Relaxed point defects in ZrO2 (P21/c)

Each is one defect in a periodic cell, named by the atoms that it adds and removes. Nearby atoms may have rearranged, and its site needn't be the most stable one. Unless it was free, the lattice is the bulk crystal's, which may come from another functional.

One Zr vacancy (O64Zr31), relaxed in r2SCAN:
95
Lattice="-1.7237 0 10.5229 9.4471 0 5.242 2.5856 10.4509 -15.7843" pbc="T T T"
O 2.259 8.985 -12.995
Zr 6.01 10.291 -11.973
O 4.734 8.814 -11.437
O 1.958 9.178 -10.407
O 7.076 9.191 -10.436
Zr 5.522 8.045 -9.436
O 4.31 9.501 -8.66
O 9.458 9.562 -8.718
O 1.518 9.125 -7.81
O 6.661 9.111 -7.798
O 3.404 6.174 -7.081
Zr 10.321 10.241 -6.857
Zr 5.091 10.237 -6.799
Zr 7.393 7.643 -6.404
Zr 2.123 7.684 -6.344
O 9.06 8.74 -6.074
O 3.841 8.836 -5.92
O 5.768 6.492 -5.404
O 0.963 9.071 -5.282
O 6.263 9.158 -5.179
O 1.087 3.911 -5.139
O 8.089 6.937 -4.479
O 2.933 7.009 -4.382
Zr 4.763 7.874 -4.281
Zr 9.814 8.074 -4.183
Zr 1.734 5.433 -3.727
Zr 6.965 5.384 -3.736
O 3.421 4.251 -3.406
O 8.579 9.53 -3.426
O 5.358 6.501 -2.771
O 10.481 6.592 -2.762
O 5.49 9.106 -2.648
O 0.648 3.833 -2.504
O 5.795 3.855 -2.521
O 2.511 6.08 -1.827
O 7.681 6.102 -1.838
Zr 4.201 4.949 -1.519
Zr 9.396 4.997 -1.548
Zr 9.391 10.229 -1.5
Zr 1.243 2.346 -1.101
Zr 1.293 7.618 -1.142
Zr 6.461 7.587 -1.116
O 8.2 3.483 -0.815
O 8.054 8.782 -0.829
O 3.009 3.444 -0.707
O 10.083 6.441 -0.131
O 4.876 6.489 -0.147
O 0.256 3.964 0.132
O 5.394 3.962 0.108
O 7.232 6.945 0.753
O 2.1 6.96 0.774
O 2.134 1.644 0.958
Zr 8.937 2.808 1.101
Zr 3.898 2.87 1.139
Zr 8.989 8.109 1.08
Zr 0.89 5.475 1.532
Zr 6.07 5.467 1.511
O 1.781 0.563 1.81
O 2.623 4.342 1.832
O 7.765 4.328 1.815
O 4.458 1.339 2.504
O 9.626 6.501 2.472
O 4.488 6.582 2.488
O 4.968 3.889 2.743
O -0.16 3.946 2.751
O 1.783 1.04 3.178
O 6.747 0.854 3.425
O 6.833 6.126 3.403
Zr 3.338 4.988 3.706
Zr 8.54 4.997 3.731
Zr 0.347 2.428 4.147
Zr 5.667 2.41 4.165
O 2.144 3.519 4.453
O 7.323 3.534 4.452
O 9.096 1.382 5.009
O 4.066 1.273 5.138
O 9.191 6.5 5.126
O 4.488 3.949 5.373
O 1.321 1.552 5.859
O 6.375 1.742 6.071
Zr 2.924 2.817 6.332
Zr 8.18 2.746 6.372
Zr 0.021 0.203 6.776
Zr 5.199 0.223 6.798
O 6.932 4.309 7.082
O 3.585 1.333 7.752
O 8.625 1.466 7.925
O 0.81 0.938 8.651
O 5.91 0.855 8.702
Zr 4.761 2.372 9.388
O 3.176 1.265 10.399
O 8.322 1.257 10.449
O 5.484 1.723 11.333
Zr 4.318 0.211 12.026
O 7.896 1.312 13.003
